Relaxed structures from a DFT study of Al(Me-amd)(C2H5) adsorbed on Al/Sc-terminated Al3Sc(111)

They can include metastable forms and reference structures, such as a clean host or a free molecule. Learned potentials proposed many of the starting structures, and made any amorphous part.

A slab (Al49C6H14N2Sc16), relaxed in rev-vdW-DF2 with the first 32 atoms held:
87
Lattice="11.5808 0 0 -5.7904 10.0292 0 0 0 27.5" pbc="T T F"
Sc 0 0 6
Al 2.895 0 6
Sc 5.79 0 6
Al 8.686 0 6
Al -1.448 2.507 6
Al 1.448 2.507 6
Al 4.343 2.507 6
Al 7.238 2.507 6
Sc -2.895 5.015 6
Al 0 5.015 6
Sc 2.895 5.015 6
Al 5.79 5.015 6
Al -4.343 7.522 6
Al -1.448 7.522 6
Al 1.448 7.522 6
Al 4.343 7.522 6
Al 1.448 0.836 8.364
Al 4.343 0.836 8.364
Al 7.238 0.836 8.364
Al 10.133 0.836 8.364
Sc 0 3.343 8.364
Al 2.895 3.343 8.364
Sc 5.79 3.343 8.364
Al 8.686 3.343 8.364
Al -1.448 5.85 8.364
Al 1.448 5.85 8.364
Al 4.343 5.85 8.364
Al 7.238 5.85 8.364
Sc -2.895 8.358 8.364
Al 0 8.358 8.364
Sc 2.895 8.358 8.364
Al 5.79 8.358 8.364
Sc 2.885 1.669 10.713
Sc 8.69 1.665 10.728
Al -1.407 4.157 10.739
Al 7.242 4.159 10.731
Al -2.902 6.721 10.743
Sc -0.019 6.689 10.698
Al 4.315 9.184 10.744
Al 0.002 1.713 10.765
Al 5.8 1.701 10.758
Al 1.43 4.184 10.772
Al 4.349 4.168 10.8
Al 2.885 6.721 10.798
Sc 5.778 6.668 10.796
Al -4.332 9.175 10.757
Al -1.487 9.181 10.765
Al 1.459 9.185 10.761
Sc -2.848 5.019 13.002
Sc 5.778 10.023 13.042
Sc 5.777 0.025 13.061
Al 4.309 2.499 13.099
Al 1.38 7.604 13.145
Al 1.39 2.502 13.223
Al 7.265 2.53 13.207
Al -0.022 4.987 13.175
Sc 2.878 5.081 13.196
Al -4.288 7.568 13.179
Al -2.914 10.019 13.239
Al 2.892 9.994 13.247
Al -1.423 2.522 13.25
Al 5.906 4.98 13.311
Al -1.464 7.546 13.261
Al 4.292 7.536 13.284
N 5.375 5.267 15.192
C 4.145 6.163 15.181
Al 4.207 3.68 15.448
N 3.049 5.208 15.388
H 1.402 6.436 15.989
H 6.906 6.52 16.029
H 5.048 7.952 16.037
H 4.792 0.611 16.096
H 7.204 4.764 16.076
H 3.279 7.928 16.09
H 1.219 4.691 16.245
C 6.427 5.538 16.189
C 4.176 7.301 16.192
C 1.94 5.521 16.291
H 6.235 1.498 16.621
C 5.194 1.262 16.893
C 4.34 2.529 17.05
H 6.049 5.49 17.224
H 4.211 6.916 17.227
H 3.308 2.255 17.336
H 2.271 5.636 17.339
H 5.222 0.661 17.817
H 4.725 3.147 17.883

A slab (Al49C6H14N2Sc16), relaxed in rev-vdW-DF2 with the first 32 atoms held:
87
Lattice="11.5808 0 0 -5.7904 10.0292 0 0 0 27.5" pbc="T T F"
Sc 0 0 6
Al 2.895 0 6
Sc 5.79 0 6
Al 8.686 0 6
Al -1.448 2.507 6
Al 1.448 2.507 6
Al 4.343 2.507 6
Al 7.238 2.507 6
Sc -2.895 5.015 6
Al 0 5.015 6
Sc 2.895 5.015 6
Al 5.79 5.015 6
Al -4.343 7.522 6
Al -1.448 7.522 6
Al 1.448 7.522 6
Al 4.343 7.522 6
Al 1.448 0.836 8.364
Al 4.343 0.836 8.364
Al 7.238 0.836 8.364
Al 10.133 0.836 8.364
Sc 0 3.343 8.364
Al 2.895 3.343 8.364
Sc 5.79 3.343 8.364
Al 8.686 3.343 8.364
Al -1.448 5.85 8.364
Al 1.448 5.85 8.364
Al 4.343 5.85 8.364
Al 7.238 5.85 8.364
Sc -2.895 8.358 8.364
Al 0 8.358 8.364
Sc 2.895 8.358 8.364
Al 5.79 8.358 8.364
Sc 2.893 1.677 10.707
Sc 8.689 1.686 10.7
Sc -0.002 6.684 10.708
Sc 5.787 6.688 10.71
Al 0.001 1.715 10.769
Al 5.792 1.678 10.802
Al -1.425 4.173 10.764
Al 1.419 4.167 10.767
Al 4.367 4.168 10.764
Al 7.203 4.165 10.775
Al -2.902 6.721 10.761
Al 2.901 6.713 10.754
Al -4.318 9.18 10.764
Al -1.457 9.188 10.806
Al 1.451 9.195 10.808
Al 4.309 9.183 10.77
Sc -0.002 0.007 13.05
Sc -2.893 5.022 13.056
Sc 2.893 5.024 13.059
Al 8.713 0.002 13.172
Al 7.24 2.544 13.216
Al 4.357 2.571 13.176
Al -0.005 5.007 13.219
Al -4.335 7.537 13.245
Al -1.486 7.517 13.193
Al 1.479 7.514 13.177
Al 4.337 7.535 13.227
Al -2.938 10.005 13.174
Sc 5.793 0.008 13.285
Al -1.43 2.536 13.259
Al 1.438 2.521 13.266
Al 5.788 5.011 13.259
Al 0.196 8.033 15.515
N -0.057 9.999 15.735
H 3.697 0.451 15.902
H 4.767 1.849 16.11
C 6.97 0.048 16.346
C 4.657 0.773 16.329
H 3.845 9.297 16.252
N 1.764 8.902 16.369
H 7.043 2.191 16.512
H -0.552 5.849 16.639
H -1.848 7.034 16.646
H 8.609 1.366 16.747
H 3.385 7.629 16.66
C -0.767 6.913 16.841
C 3.122 8.683 16.82
C 7.528 1.303 16.937
H 4.611 0.633 17.424
H 3.229 8.913 17.893
H 7.378 1.306 18.03
C -0.441 7.264 18.3
H 0.624 7.101 18.53
H -0.657 8.321 18.526
H -1.025 6.659 19.014

A slab (Al49C6H14N2Sc16), relaxed in rev-vdW-DF2 with the first 32 atoms held:
87
Lattice="11.5808 0 0 -5.7904 10.0292 0 0 0 27.5" pbc="T T F"
Sc 0 0 6
Al 2.895 0 6
Sc 5.79 0 6
Al 8.686 0 6
Al -1.448 2.507 6
Al 1.448 2.507 6
Al 4.343 2.507 6
Al 7.238 2.507 6
Sc -2.895 5.015 6
Al 0 5.015 6
Sc 2.895 5.015 6
Al 5.79 5.015 6
Al -4.343 7.522 6
Al -1.448 7.522 6
Al 1.448 7.522 6
Al 4.343 7.522 6
Al 1.448 0.836 8.364
Al 4.343 0.836 8.364
Al 7.238 0.836 8.364
Al 10.133 0.836 8.364
Sc 0 3.343 8.364
Al 2.895 3.343 8.364
Sc 5.79 3.343 8.364
Al 8.686 3.343 8.364
Al -1.448 5.85 8.364
Al 1.448 5.85 8.364
Al 4.343 5.85 8.364
Al 7.238 5.85 8.364
Sc -2.895 8.358 8.364
Al 0 8.358 8.364
Sc 2.895 8.358 8.364
Al 5.79 8.358 8.364
Sc 2.893 1.68 10.704
Sc 8.679 1.683 10.702
Sc -0.004 6.688 10.706
Sc 5.789 6.683 10.7
Al -0.006 1.677 10.807
Al 5.787 1.715 10.77
Al -1.424 4.167 10.778
Al 1.412 4.164 10.773
Al 4.364 4.168 10.764
Al 7.213 4.168 10.768
Al -2.89 6.711 10.758
Al 2.885 6.716 10.754
Al -4.342 9.192 10.802
Al -1.486 9.178 10.773
Al 1.47 9.185 10.764
Al 4.332 9.193 10.811
Sc 5.789 0.007 13.053
Sc 2.892 5.022 13.057
Sc 8.674 5.028 13.082
Al -1.446 2.554 13.212
Al 1.439 2.555 13.196
Al 5.772 5.008 13.203
Al -4.311 7.53 13.156
Al -1.45 7.535 13.243
Al 1.457 7.541 13.212
Al 4.311 7.5 13.18
Al -2.866 10.013 13.18
Al 2.856 10.027 13.173
Sc 11.578 0 13.298
Al 4.354 2.532 13.258
Al 7.222 2.525 13.265
Al -0.012 5.013 13.259
Al 5.704 7.957 15.503
N -5.699 9.937 15.738
H 7.669 5.278 15.788
H 2.108 0.464 15.918
H 0.984 1.813 16.163
H 2.014 9.015 16.159
H -2.925 6.676 16.274
C 4.639 9.969 16.344
C 1.137 0.736 16.353
N 4.108 8.769 16.376
H 10.285 2.079 16.51
C 7.833 6.018 16.596
H 8.737 1.206 16.677
H 2.56 7.423 16.732
C 2.751 8.502 16.805
C 9.811 1.175 16.913
C 6.549 6.8 16.886
H 5.753 6.105 17.212
H 1.187 0.569 17.445
H 8.186 5.451 17.475
H 6.711 7.482 17.744
H 2.587 8.819 17.848
H 9.912 1.181 18.012

A slab (Al49C6H14N2Sc16), relaxed in rev-vdW-DF2 with the first 32 atoms held:
87
Lattice="11.5808 0 0 -5.7904 10.0292 0 0 0 27.5" pbc="T T F"
Sc 0 0 6
Al 2.895 0 6
Sc 5.79 0 6
Al 8.686 0 6
Al -1.448 2.507 6
Al 1.448 2.507 6
Al 4.343 2.507 6
Al 7.238 2.507 6
Sc -2.895 5.015 6
Al 0 5.015 6
Sc 2.895 5.015 6
Al 5.79 5.015 6
Al -4.343 7.522 6
Al -1.448 7.522 6
Al 1.448 7.522 6
Al 4.343 7.522 6
Al 1.448 0.836 8.364
Al 4.343 0.836 8.364
Al 7.238 0.836 8.364
Al 10.133 0.836 8.364
Sc 0 3.343 8.364
Al 2.895 3.343 8.364
Sc 5.79 3.343 8.364
Al 8.686 3.343 8.364
Al -1.448 5.85 8.364
Al 1.448 5.85 8.364
Al 4.343 5.85 8.364
Al 7.238 5.85 8.364
Sc -2.895 8.358 8.364
Al 0 8.358 8.364
Sc 2.895 8.358 8.364
Al 5.79 8.358 8.364
Sc 2.893 1.681 10.705
Sc 8.679 1.683 10.702
Sc -0.004 6.688 10.706
Sc 5.788 6.683 10.701
Al -0.006 1.677 10.806
Al 5.786 1.715 10.77
Al -1.425 4.168 10.777
Al 1.411 4.164 10.772
Al 4.364 4.169 10.764
Al 7.212 4.169 10.768
Al -2.891 6.712 10.758
Al 2.884 6.716 10.753
Al -4.342 9.193 10.804
Al -1.487 9.178 10.774
Al 1.469 9.185 10.764
Al 4.331 9.193 10.81
Sc 5.787 0.009 13.053
Sc 2.892 5.023 13.056
Sc 8.674 5.03 13.081
Al -1.448 2.558 13.209
Al 1.438 2.556 13.195
Al 5.772 5.01 13.209
Al -4.315 7.532 13.16
Al -1.452 7.536 13.241
Al 1.456 7.542 13.211
Al 4.311 7.501 13.181
Al -2.87 10.015 13.187
Al 2.853 10.027 13.172
Sc 11.573 0.003 13.297
Al 4.353 2.533 13.258
Al 7.221 2.526 13.266
Al -0.012 5.014 13.258
Al 5.714 7.969 15.506
N -5.737 9.953 15.739
H 7.732 5.337 15.809
H 2.049 0.549 15.921
H 0.878 1.857 16.171
H 1.995 8.937 16.155
H -2.895 6.757 16.293
C 4.597 9.955 16.339
C 1.069 0.786 16.357
H 10.143 2.058 16.445
N 4.094 8.743 16.37
C 7.878 6.082 16.615
H 8.655 1.119 16.747
H 2.582 7.355 16.713
C 2.745 8.437 16.796
C 9.742 1.147 16.909
C 6.576 6.837 16.898
H 5.794 6.125 17.226
H 1.126 0.616 17.448
H 8.24 5.526 17.497
H 6.72 7.525 17.754
H 2.574 8.74 17.842
H 9.919 1.199 17.997

A slab (Al49C6H14N2Sc16), relaxed in rev-vdW-DF2 with the first 32 atoms held:
87
Lattice="11.5808 0 0 -5.7904 10.0292 0 0 0 27.5" pbc="T T F"
Sc 0 0 6
Al 2.895 0 6
Sc 5.79 0 6
Al 8.686 0 6
Al -1.448 2.507 6
Al 1.448 2.507 6
Al 4.343 2.507 6
Al 7.238 2.507 6
Sc -2.895 5.015 6
Al 0 5.015 6
Sc 2.895 5.015 6
Al 5.79 5.015 6
Al -4.343 7.522 6
Al -1.448 7.522 6
Al 1.448 7.522 6
Al 4.343 7.522 6
Al 1.448 0.836 8.364
Al 4.343 0.836 8.364
Al 7.238 0.836 8.364
Al 10.133 0.836 8.364
Sc 0 3.343 8.364
Al 2.895 3.343 8.364
Sc 5.79 3.343 8.364
Al 8.686 3.343 8.364
Al -1.448 5.85 8.364
Al 1.448 5.85 8.364
Al 4.343 5.85 8.364
Al 7.238 5.85 8.364
Sc -2.895 8.358 8.364
Al 0 8.358 8.364
Sc 2.895 8.358 8.364
Al 5.79 8.358 8.364
Sc 2.894 1.67 10.717
Sc 8.68 1.676 10.714
Al -1.437 4.165 10.746
Sc -0.003 6.689 10.709
Sc 5.793 6.689 10.717
Al 1.464 9.195 10.738
Al -0.001 1.709 10.774
Al 5.784 1.716 10.768
Al 1.424 4.167 10.801
Al 4.34 4.182 10.786
Al 7.197 4.164 10.775
Al -2.896 6.718 10.764
Al 2.896 6.714 10.803
Al -4.318 9.179 10.765
Al -1.478 9.177 10.763
Al 4.312 9.177 10.772
Sc -2.887 5.014 13.049
Sc 0.006 10.027 13.037
Sc -5.785 10.025 13.057
Al -1.427 2.518 13.229
Al 4.389 2.494 13.202
Al -0.011 4.981 13.182
Sc 2.892 5.013 13.194
Al 5.818 4.988 13.22
Al -1.448 7.527 13.213
Al 1.474 7.561 13.172
Al 2.898 10.007 13.213
Al 1.427 2.485 13.254
Al 7.234 2.512 13.272
Al -4.314 7.534 13.26
Al 4.355 7.542 13.261
Al -2.891 10.002 13.262
H 3.591 4.313 15.274
Al 1.416 5.995 15.467
C 2.994 4.887 16.024
H -2.303 5.618 16.098
H -1.336 4.127 16.235
H 4.457 6.494 16.318
H 0.98 9.694 16.338
H 2.625 9.03 16.392
N -0.224 5.864 16.504
H 2.525 4.074 16.612
C -1.465 5.137 16.645
N 1.148 7.579 16.562
H -1.751 8.402 16.839
C 1.617 8.923 16.813
C 3.98 5.684 16.895
C -0.057 7.127 16.926
H 4.789 5.045 17.289
C -1.107 7.94 17.609
H -1.768 5.038 17.702
H 3.473 6.15 17.754
H 1.675 9.144 17.893
H -1.746 7.316 18.247
H -0.666 8.746 18.209
